Relaxed structures from a DFT study of Y on Si's site in SiGe (F-43m)

They can include metastable forms and reference structures, such as a clean host or a free molecule. Learned potentials proposed many of the starting structures, and made any amorphous part.

A periodic cell (Ge108Si107Y, charge -1), relaxed in HSE06:
216
Lattice="-0.0001 0 -16.6403 16.6402 0 0.0001 0 -16.6402 0" pbc="T T T"
Ge 11.095 -16.637 -16.637
Ge 13.846 -13.839 -16.638
Ge 2.776 -8.318 -16.637
Ge 13.862 -8.33 -16.63
Ge 0.033 -5.55 -16.601
Ge 5.574 -5.567 -16.638
Ge 11.083 -5.551 -16.63
Ge 13.863 -2.74 -16.601
Si 1.366 -15.266 -15.266
Si 6.923 -15.26 -15.261
Si 4.153 -12.49 -15.261
Si 9.701 -12.482 -15.254
Si 1.387 -9.708 -15.254
Si 6.931 -9.711 -15.254
Si 4.146 -1.407 -15.267
Si 9.705 -1.386 -15.254
Si 12.481 -15.248 -15.249
Si 15.251 -12.476 -15.249
Si 12.478 -9.713 -15.246
Si 4.165 -6.932 -15.249
Si 9.699 -6.935 -15.246
Si 15.252 -6.937 -15.248
Si 1.439 -4.162 -15.231
Si 6.936 -4.162 -15.249
Si 12.476 -4.161 -15.248
Si 15.251 -1.334 -15.231
Ge 0.003 -13.873 -13.873
Ge 5.543 -13.87 -13.871
Ge 11.088 -13.866 -13.867
Ge 2.772 -11.099 -13.87
Ge 8.318 -11.095 -13.866
Ge 13.865 -11.094 -13.86
Ge -0.001 -8.326 -13.862
Ge 5.547 -8.325 -13.867
Ge 11.093 -8.32 -13.865
Ge 8.319 -5.548 -13.86
Ge 13.87 -5.543 -13.863
Ge 0.003 -2.77 -13.882
Ge 5.54 -2.77 -13.874
Ge 11.087 -2.774 -13.862
Ge 2.768 -0.005 -13.883
Ge 8.314 0 -13.87
Ge 13.846 -16.637 -13.839
Ge 2.775 -5.567 -13.84
Si 4.153 -15.26 -12.49
Si 9.701 -15.254 -12.483
Si 15.251 -15.248 -12.477
Si 1.382 -12.487 -12.487
Si 6.93 -12.483 -12.483
Si 12.476 -12.479 -12.48
Si 4.159 -9.711 -12.483
Si 9.706 -9.707 -12.479
Si 15.25 -9.707 -12.475
Si 1.386 -6.947 -12.467
Si 6.934 -6.937 -12.48
Si 12.48 -6.933 -12.48
Si 4.165 -4.162 -12.477
Si 9.706 -4.162 -12.476
Si 15.261 -4.152 -12.484
Si 1.385 -1.387 -12.486
Si 6.926 -1.391 -12.488
Si 12.466 -1.386 -12.467
Ge 11.084 -16.638 -11.09
Ge 2.772 -13.869 -11.1
Ge 8.318 -13.866 -11.095
Ge 13.865 -13.859 -11.095
Ge -0.001 -11.103 -11.104
Ge 5.547 -11.095 -11.095
Ge 11.094 -11.091 -11.092
Ge 2.775 -8.329 -11.09
Ge 8.322 -8.319 -11.092
Ge 13.867 -8.315 -11.09
Ge 0 -5.546 -11.093
Ge 5.553 -5.548 -11.095
Ge 11.098 -5.546 -11.09
Ge 2.773 -2.772 -11.096
Ge 8.31 -2.773 -11.104
Ge 13.867 -2.772 -11.093
Ge 0.001 0 -11.096
Ge 5.544 0 -11.1
Si 1.387 -15.253 -9.709
Si 6.931 -15.254 -9.712
Si 12.478 -15.246 -9.714
Si 4.159 -12.482 -9.712
Si 9.706 -12.479 -9.708
Si 15.251 -12.475 -9.708
Si 1.387 -9.724 -9.724
Si 6.934 -9.707 -9.708
Si 12.481 -9.703 -9.704
Si 4.167 -6.935 -9.714
Si 9.71 -6.932 -9.704
Si 15.254 -6.929 -9.703
Si 1.389 -4.16 -9.707
Si 6.938 -4.162 -9.708
Si 12.484 -4.159 -9.703
Si 4.16 -1.386 -9.709
Si 9.689 -1.386 -9.724
Si 15.253 -1.383 -9.707
Ge 2.776 -16.637 -8.319
Ge 8.323 -16.638 -8.33
Ge 13.862 -16.63 -8.331
Ge -0.001 -13.862 -8.326
Ge 5.547 -13.866 -8.325
Ge 11.093 -13.865 -8.32
Ge 2.775 -11.09 -8.33
Ge 8.322 -11.091 -8.32
Ge 13.867 -11.089 -8.316
Ge -0.001 -8.347 -8.348
Ge 5.548 -8.32 -8.321
Ge 11.099 -8.314 -8.314
Ge 2.783 -5.551 -8.331
Ge 8.324 -5.546 -8.316
Ge 13.878 -5.535 -8.307
Ge -0.001 -2.774 -8.321
Ge 5.551 -2.774 -8.326
Ge 11.066 -2.774 -8.348
Si 1.411 -6.986 -6.986
Si 12.427 -1.362 -6.987
Si 4.165 -15.248 -6.933
Si 9.7 -15.246 -6.935
Si 15.252 -15.247 -6.938
Si 1.387 -12.466 -6.948
Si 6.934 -12.479 -6.937
Si 12.48 -12.479 -6.933
Si 4.167 -9.713 -6.935
Si 9.71 -9.703 -6.933
Si 15.254 -9.703 -6.929
Si 6.934 -6.933 -6.933
Si 12.488 -6.925 -6.926
Si 4.166 -4.161 -6.938
Si 9.71 -4.159 -6.929
Si 15.266 -4.147 -6.909
Si 1.388 -1.385 -6.935
Si 6.947 -1.386 -6.948
Ge 0.033 -16.6 -5.551
Ge 5.574 -16.637 -5.567
Ge 11.083 -16.63 -5.552
Ge 2.776 -13.839 -5.567
Ge 2.783 -8.33 -5.552
Ge 0.055 -5.591 -5.591
Ge 2.813 -2.74 -5.551
Ge 13.822 -2.718 -5.592
Ge 8.319 -13.859 -5.548
Ge 13.87 -13.862 -5.544
Ge 0 -11.093 -5.546
Ge 5.554 -11.094 -5.548
Ge 11.098 -11.089 -5.546
Ge 8.324 -8.315 -5.546
Ge 13.878 -8.306 -5.535
Ge 5.551 -5.543 -5.544
Ge 11.107 -5.535 -5.535
Ge 8.32 -2.772 -5.546
Si 1.439 -15.23 -4.162
Si 6.937 -15.248 -4.162
Si 12.476 -15.247 -4.161
Si 4.165 -12.476 -4.162
Si 9.706 -12.475 -4.163
Si 15.261 -12.483 -4.152
Si 1.39 -9.706 -4.16
Si 6.938 -9.707 -4.163
Si 12.484 -9.703 -4.159
Si 4.166 -6.937 -4.161
Si 9.71 -6.929 -4.159
Si 1.461 -4.194 -4.195
Si 6.93 -4.152 -4.152
Si 9.706 -1.383 -4.16
Si 4.183 -1.334 -4.162
Si 15.218 -1.312 -4.196
Si 15.266 -6.909 -4.148
Si 12.504 -4.147 -4.148
Ge 15.833 -3.579 -3.58
Ge 0.003 -13.882 -2.771
Ge 5.54 -13.873 -2.77
Ge 11.088 -13.862 -2.774
Ge 2.773 -11.096 -2.773
Ge 8.31 -11.103 -2.774
Ge 13.867 -11.093 -2.773
Ge -0.001 -8.321 -2.774
Ge 5.551 -8.326 -2.774
Ge 11.066 -8.347 -2.774
Ge 8.32 -5.546 -2.773
Ge 5.531 -2.77 -2.771
Ge 11.092 -2.774 -2.774
Ge 2.764 -0.009 -2.764
Ge 8.317 0 -2.773
Ge 13.863 -16.6 -2.74
Ge 2.813 -5.55 -2.74
Ge 13.822 -5.591 -2.718
Y 0.879 -1.892 -1.895
Si 4.147 -15.266 -1.407
Si 9.705 -15.253 -1.387
Si 1.385 -12.486 -1.388
Si 6.926 -12.487 -1.391
Si 12.466 -12.466 -1.387
Si 4.16 -9.708 -1.387
Si 9.689 -9.724 -1.386
Si 15.253 -9.707 -1.384
Si 12.427 -6.986 -1.363
Si 1.388 -6.935 -1.386
Si 6.947 -6.947 -1.387
Si 9.707 -4.16 -1.384
Si 6.927 -1.387 -1.388
Si 12.478 -1.385 -1.386
Si 15.251 -15.23 -1.334
Si 4.183 -4.162 -1.334
Si 15.219 -4.194 -1.312
Ge 2.768 -13.883 -0.006
Ge 8.314 -13.869 -0.001
Ge 0.001 -11.096 0
Ge 5.544 -11.099 -0.001
Ge 11.084 -11.09 0.002
Ge 8.323 -8.329 0.002
Ge 2.763 -2.764 -0.01
Ge 8.317 -2.772 0
Ge 0.009 -0.009 -0.009
Ge 5.53 -0.005 -0.006

A periodic cell (Ge108Si107Y, charge +1), relaxed in HSE06:
216
Lattice="-0.0001 0 -16.6403 16.6402 0 0.0001 0 -16.6402 0" pbc="T T T"
Ge 11.091 -16.637 -16.632
Ge 8.33 -13.864 -16.631
Ge 2.751 -13.836 -16.601
Ge 5.55 -11.083 -16.631
Ge 11.092 -11.092 -16.636
Ge 16.637 -11.091 -16.632
Ge 2.776 -8.322 -16.632
Ge 8.322 -8.322 -16.637
Ge 13.864 -8.33 -16.631
Ge 0.022 -5.578 -16.601
Ge 11.083 -5.55 -16.631
Ge 8.322 -2.777 -16.632
Ge 13.836 -2.752 -16.601
Ge 5.577 -0.022 -16.601
Si 1.354 -15.292 -15.293
Si 12.484 -15.251 -15.251
Si 15.251 -12.484 -15.251
Si 4.163 -6.93 -15.251
Si 6.93 -4.163 -15.251
Si 1.419 -4.122 -15.294
Si 4.122 -1.419 -15.293
Si 15.292 -1.355 -15.293
Si 6.951 -15.249 -15.233
Si 4.165 -12.463 -15.233
Si 9.714 -12.479 -15.245
Si 1.387 -9.707 -15.247
Si 6.935 -9.7 -15.245
Si 12.479 -9.714 -15.244
Si 15.249 -6.951 -15.233
Si 9.7 -6.935 -15.245
Si 12.463 -4.165 -15.233
Si 9.707 -1.387 -15.247
Ge 0.007 -13.882 -13.887
Ge 5.547 -13.866 -13.86
Ge 11.098 -13.869 -13.862
Ge 2.773 -11.083 -13.852
Ge 8.321 -11.092 -13.865
Ge 13.869 -11.098 -13.862
Ge 0 -8.331 -13.852
Ge 5.545 -8.315 -13.862
Ge 11.092 -8.321 -13.865
Ge 2.766 -5.532 -13.887
Ge 8.315 -5.545 -13.862
Ge 13.866 -5.548 -13.86
Ge 0.005 -2.769 -13.898
Ge 5.532 -2.766 -13.887
Ge 11.083 -2.774 -13.851
Ge 2.768 -0.005 -13.898
Ge 8.331 0 -13.852
Ge 13.882 -0.007 -13.887
Si 4.15 -15.263 -12.495
Si 9.717 -15.252 -12.471
Si 15.256 -15.256 -12.492
Si 1.384 -12.49 -12.491
Si 6.936 -12.478 -12.478
Si 12.482 -12.482 -12.476
Si 4.162 -9.697 -12.471
Si 9.707 -9.707 -12.477
Si 15.252 -9.717 -12.471
Si 1.39 -6.923 -12.491
Si 6.931 -6.931 -12.476
Si 12.478 -6.936 -12.478
Si 4.158 -4.158 -12.493
Si 9.696 -4.162 -12.471
Si 15.263 -4.151 -12.495
Si 1.387 -1.387 -12.5
Si 6.923 -1.39 -12.491
Si 12.49 -1.384 -12.491
Ge 2.773 -13.871 -11.104
Ge 8.324 -13.864 -11.094
Ge 13.872 -13.872 -11.099
Ge 0.001 -11.11 -11.095
Ge 5.549 -11.09 -11.094
Ge 11.094 -11.094 -11.093
Ge 2.772 -8.304 -11.095
Ge 8.32 -8.32 -11.093
Ge 13.864 -8.324 -11.094
Ge 0.001 -5.543 -11.104
Ge 5.541 -5.541 -11.099
Ge 11.09 -5.55 -11.094
Ge 2.771 -2.771 -11.108
Ge 8.304 -2.772 -11.095
Ge 13.871 -2.773 -11.104
Ge 0.003 -0.003 -11.108
Ge 5.543 -0.001 -11.104
Ge 11.11 -0.001 -11.095
Si 1.383 -15.255 -9.717
Si 6.933 -15.255 -9.719
Si 12.491 -15.252 -9.704
Si 4.159 -12.481 -9.719
Si 9.709 -12.479 -9.706
Si 15.252 -12.491 -9.704
Si 1.387 -9.707 -9.727
Si 6.934 -9.705 -9.706
Si 12.479 -9.709 -9.706
Si 4.161 -6.923 -9.704
Si 9.705 -6.934 -9.706
Si 15.255 -6.933 -9.718
Si 1.391 -4.159 -9.717
Si 6.923 -4.161 -9.704
Si 12.481 -4.159 -9.719
Si 4.159 -1.391 -9.717
Si 9.707 -1.387 -9.727
Si 15.255 -1.383 -9.717
Ge 2.776 -16.637 -8.336
Ge 8.333 -16.633 -8.34
Ge 0.003 -13.878 -8.316
Ge 5.553 -13.861 -8.334
Ge 11.098 -13.867 -8.323
Ge 2.78 -11.081 -8.34
Ge 8.322 -11.092 -8.321
Ge 13.867 -11.099 -8.323
Ge 5.547 -8.315 -8.323
Ge 11.092 -8.322 -8.321
Ge 16.633 -8.333 -8.34
Ge 13.861 -5.553 -8.334
Ge 2.77 -5.536 -8.316
Ge 8.315 -5.547 -8.323
Ge 5.536 -2.77 -8.316
Ge 11.081 -2.78 -8.34
Ge 16.637 -2.777 -8.336
Ge 13.878 -0.003 -8.316
Si 4.162 -15.252 -6.952
Si 1.379 -12.453 -6.96
Si 1.395 -6.961 -6.96
Si 15.252 -4.162 -6.952
Si 1.387 -1.387 -6.955
Si 6.961 -1.395 -6.96
Si 12.453 -1.378 -6.96
Si 9.709 -15.251 -6.94
Si 15.253 -15.253 -6.91
Si 6.934 -12.48 -6.936
Si 12.483 -12.483 -6.935
Si 4.163 -9.705 -6.94
Si 9.707 -9.707 -6.932
Si 15.251 -9.709 -6.94
Si 6.931 -6.931 -6.935
Si 12.48 -6.934 -6.936
Si 4.161 -4.161 -6.91
Si 9.705 -4.163 -6.94
Ge 5.593 -16.616 -5.593
Ge 8.327 -13.862 -5.554
Ge 2.798 -13.821 -5.593
Ge 5.552 -11.087 -5.554
Ge 11.096 -11.096 -5.55
Ge 8.318 -8.318 -5.55
Ge 13.861 -8.327 -5.554
Ge 11.087 -5.552 -5.554
Ge 16.616 -5.593 -5.593
Ge 13.821 -2.798 -5.593
Ge 11.089 -16.638 -5.55
Ge 13.864 -13.864 -5.534
Ge 16.638 -11.089 -5.55
Ge 2.776 -8.325 -5.55
Ge 5.55 -5.55 -5.534
Ge 2.75 -2.75 -5.535
Ge 8.325 -2.776 -5.55
Ge 0.023 -0.024 -5.535
Si 12.476 -15.256 -4.158
Si 1.388 -15.181 -4.179
Si 6.95 -15.245 -4.153
Si 4.169 -12.464 -4.153
Si 9.712 -12.479 -4.161
Si 15.256 -12.476 -4.158
Si 1.387 -9.707 -4.164
Si 6.935 -9.702 -4.161
Si 12.479 -9.712 -4.161
Si 15.245 -6.95 -4.153
Si 4.158 -6.938 -4.158
Si 9.702 -6.935 -4.161
Si 1.386 -4.233 -4.179
Si 6.938 -4.158 -4.159
Si 12.464 -4.169 -4.153
Si 4.233 -1.386 -4.179
Si 9.707 -1.387 -4.164
Si 15.181 -1.388 -4.179
Ge 3.229 -16.185 -3.031
Ge 16.186 -3.228 -3.028
Ge 11.093 -13.865 -2.77
Ge 5.623 -13.791 -2.773
Ge 2.775 -11.084 -2.771
Ge 8.341 -11.073 -2.78
Ge 13.865 -11.093 -2.77
Ge -0.001 -8.33 -2.771
Ge 5.548 -8.321 -2.77
Ge 11.073 -8.341 -2.78
Ge 13.791 -5.623 -2.773
Ge 8.321 -5.548 -2.77
Ge 11.083 -2.775 -2.771
Ge 8.33 0.001 -2.771
Ge 13.855 -16.62 -2.739
Ge 16.62 -13.854 -2.739
Ge 2.794 -5.559 -2.739
Ge 5.56 -2.794 -2.739
Y 1.387 -1.386 -2.296
Si 9.71 -15.251 -1.381
Si 1.391 -12.466 -1.383
Si 12.472 -12.472 -1.386
Si 6.983 -12.43 -1.364
Si 4.163 -9.704 -1.381
Si 9.707 -9.707 -1.377
Si 15.251 -9.71 -1.381
Si 12.43 -6.984 -1.365
Si 1.382 -6.948 -1.383
Si 6.942 -6.942 -1.386
Si 9.704 -4.163 -1.381
Si 6.948 -1.382 -1.382
Si 12.466 -1.391 -1.383
Si 15.254 -15.254 -1.335
Si 4.301 -15.113 -1.264
Si 15.112 -4.302 -1.263
Si 4.16 -4.16 -1.335
Ge 2.701 -2.701 -0.116
Ge 0.073 -0.073 -0.116
Ge 13.85 -13.85 -0.001
Ge 5.564 -5.564 -0.001

A periodic cell (Ge108Si107Y, net moment 1 μB), relaxed in HSE06:
216
Lattice="-0.0001 0 -16.6403 16.6402 0 0.0001 0 -16.6402 0" pbc="T T T"
Ge 16.589 -16.627 -16.597
Ge 2.731 -13.862 -16.617
Ge 16.63 -11.093 -16.638
Ge 2.788 -2.828 -16.594
Ge 8.321 -2.784 -16.638
Ge 5.552 -0.043 -16.617
Si 6.93 -15.257 -15.254
Si 12.475 -15.257 -15.254
Si 4.157 -12.484 -15.254
Si 9.706 -12.483 -15.252
Si 15.245 -12.483 -15.253
Si 1.383 -9.708 -15.256
Si 6.931 -9.708 -15.252
Si 12.475 -9.709 -15.256
Si 4.157 -6.939 -15.254
Si 9.705 -6.938 -15.256
Si 15.251 -6.936 -15.259
Si 6.931 -4.169 -15.253
Si 12.478 -4.163 -15.259
Si 9.706 -1.391 -15.256
Si 1.337 -15.253 -15.229
Si 1.388 -4.181 -15.242
Si 4.161 -1.437 -15.229
Si 15.235 -1.386 -15.243
Ge 5.539 -13.875 -13.867
Ge 11.091 -13.87 -13.868
Ge 2.768 -11.094 -13.868
Ge 8.316 -11.098 -13.87
Ge 13.861 -11.094 -13.869
Ge 5.544 -8.323 -13.868
Ge 11.09 -8.324 -13.87
Ge 16.635 -8.323 -13.869
Ge 2.765 -5.562 -13.86
Ge 8.32 -5.553 -13.869
Ge 13.863 -5.551 -13.872
Ge 11.091 -2.779 -13.869
Ge 16.635 -2.778 -13.876
Ge 2.766 -0.008 -13.881
Ge 8.32 -0.005 -13.868
Ge 13.852 -0.009 -13.861
Ge 16.635 -13.846 -13.844
Ge 5.569 -2.779 -13.843
Si 4.149 -15.265 -12.487
Si 9.704 -15.255 -12.483
Si 15.246 -15.257 -12.484
Si 1.383 -12.468 -12.469
Si 6.93 -12.484 -12.486
Si 12.476 -12.483 -12.484
Si 4.159 -9.71 -12.483
Si 9.703 -9.711 -12.484
Si 15.248 -9.709 -12.484
Si 1.384 -6.944 -12.478
Si 6.931 -6.938 -12.484
Si 12.477 -6.937 -12.485
Si 4.157 -4.168 -12.484
Si 9.705 -4.166 -12.484
Si 15.251 -4.163 -12.486
Si 1.381 -1.392 -12.488
Si 6.946 -1.391 -12.469
Si 12.47 -1.39 -12.479
Ge 2.769 -13.87 -11.099
Ge 8.315 -13.869 -11.098
Ge 13.86 -13.87 -11.099
Ge 5.545 -11.099 -11.098
Ge 11.089 -11.098 -11.097
Ge 16.634 -11.09 -11.092
Ge 2.771 -8.323 -11.099
Ge 8.316 -8.325 -11.097
Ge 13.861 -8.324 -11.099
Ge 5.544 -5.554 -11.099
Ge 11.09 -5.553 -11.099
Ge 16.635 -5.553 -11.099
Ge 2.768 -2.779 -11.101
Ge 8.324 -2.78 -11.092
Ge 13.861 -2.779 -11.099
Ge 5.544 -0.004 -11.099
Ge 11.091 -0.003 -11.099
Ge 16.635 -0.006 -11.101
Si 1.38 -15.257 -9.716
Si 6.929 -15.257 -9.714
Si 12.475 -15.255 -9.712
Si 4.157 -12.485 -9.714
Si 9.702 -12.484 -9.71
Si 15.244 -12.483 -9.715
Si 1.381 -9.701 -9.722
Si 6.93 -9.712 -9.71
Si 12.475 -9.711 -9.711
Si 4.159 -6.939 -9.712
Si 9.703 -6.939 -9.711
Si 15.248 -6.938 -9.713
Si 1.383 -4.166 -9.715
Si 6.931 -4.17 -9.714
Si 12.475 -4.166 -9.713
Si 4.157 -1.394 -9.716
Si 9.713 -1.393 -9.722
Si 15.248 -1.391 -9.715
Ge 8.339 -16.638 -8.347
Ge 5.543 -13.871 -8.325
Ge 11.09 -13.87 -8.324
Ge 16.631 -13.871 -8.332
Ge 2.776 -11.075 -8.347
Ge 8.315 -11.099 -8.324
Ge 13.861 -11.098 -8.325
Ge 5.544 -8.324 -8.324
Ge 11.089 -8.325 -8.325
Ge 16.634 -8.331 -8.333
Ge 2.768 -5.554 -8.328
Ge 8.316 -5.553 -8.325
Ge 13.861 -5.553 -8.328
Ge 5.543 -2.783 -8.332
Ge 11.083 -2.78 -8.333
Ge 16.63 -2.784 -8.33
Ge 2.769 -0.005 -8.334
Ge 13.86 -0.006 -8.328
Si 1.365 -12.439 -6.984
Si 1.382 -6.954 -6.954
Si 1.381 -1.393 -6.952
Si 6.975 -1.409 -6.984
Si 12.46 -1.391 -6.954
Si 4.152 -15.262 -6.942
Si 9.706 -15.257 -6.937
Si 15.245 -15.257 -6.938
Si 6.928 -12.486 -6.936
Si 12.477 -12.485 -6.938
Si 4.157 -9.708 -6.937
Si 9.702 -9.712 -6.938
Si 15.244 -9.708 -6.939
Si 6.929 -6.937 -6.938
Si 12.476 -6.938 -6.94
Si 4.157 -4.169 -6.938
Si 9.706 -4.17 -6.939
Si 15.245 -4.169 -6.939
Ge 8.317 -13.871 -5.551
Ge 2.757 -13.815 -5.608
Ge 5.543 -11.097 -5.551
Ge 11.09 -11.099 -5.553
Ge 16.631 -11.09 -5.552
Ge 2.769 -8.323 -5.552
Ge 8.315 -8.324 -5.553
Ge 13.859 -8.323 -5.552
Ge 11.091 -5.554 -5.552
Ge 16.635 -5.579 -5.577
Ge 2.73 -2.805 -5.56
Ge 8.323 -2.783 -5.552
Ge 13.835 -2.779 -5.578
Ge 5.599 -0.016 -5.607
Ge 11.091 -0.004 -5.552
Ge 16.609 -0.043 -5.56
Ge 13.859 -13.875 -5.548
Ge 5.539 -5.555 -5.548
Si 6.934 -15.262 -4.16
Si 12.479 -15.265 -4.157
Si 1.318 -15.19 -4.232
Si 4.152 -12.48 -4.161
Si 9.706 -12.485 -4.165
Si 15.245 -12.484 -4.166
Si 1.38 -9.707 -4.166
Si 6.929 -9.708 -4.165
Si 12.475 -9.711 -4.167
Si 4.149 -6.935 -4.157
Si 9.703 -6.939 -4.167
Si 15.246 -6.939 -4.166
Si 1.336 -4.194 -4.17
Si 6.93 -4.169 -4.166
Si 12.475 -4.168 -4.166
Si 4.224 -1.455 -4.232
Si 9.707 -1.394 -4.166
Si 15.22 -1.437 -4.17
Ge 3.385 -16.028 -3.392
Ge 11.091 -13.87 -2.778
Ge 5.599 -13.815 -2.765
Ge 2.769 -11.089 -2.777
Ge 8.339 -11.075 -2.784
Ge 13.86 -11.094 -2.777
Ge 5.544 -8.323 -2.778
Ge 11.09 -8.324 -2.779
Ge 16.635 -8.321 -2.777
Ge 8.32 -5.554 -2.777
Ge 13.851 -5.563 -2.773
Ge 2.765 -5.542 -2.774
Ge 11.093 -2.779 -2.777
Ge 16.582 -2.831 -2.798
Ge 8.325 -0.005 -2.777
Ge 13.872 -0.008 -2.774
Ge 16.609 -13.862 -2.739
Ge 5.552 -2.805 -2.739
Y 1.757 -1.023 -1.771
Si 9.707 -15.257 -1.388
Si 1.381 -12.47 -1.39
Si 12.461 -12.468 -1.391
Si 6.976 -12.438 -1.373
Si 4.158 -9.707 -1.388
Si 9.713 -9.701 -1.389
Si 15.248 -9.708 -1.391
Si 6.946 -6.953 -1.391
Si 1.381 -6.934 -1.39
Si 12.469 -6.945 -1.392
Si 9.706 -4.166 -1.391
Si 15.232 -4.183 -1.395
Si 6.944 -1.393 -1.389
Si 12.48 -1.392 -1.39
Si 15.221 -15.253 -1.345
Si 4.224 -15.189 -1.325
Si 4.161 -4.193 -1.345
Ge 8.324 -13.871 0.001
Ge 13.836 -13.846 -0.003
Ge 5.544 -11.09 0.001
Ge 11.083 -11.09 -0.002
Ge 2.768 -8.321 -0.003
Ge 8.324 -8.331 -0.002
Ge 13.861 -8.323 -0.003
Ge 5.569 -5.579 -0.003
Ge 11.091 -5.553 -0.003
Ge 16.636 -5.547 -0.003
Ge 13.867 -2.778 -0.003
Ge 11.093 -0.006 -0.003
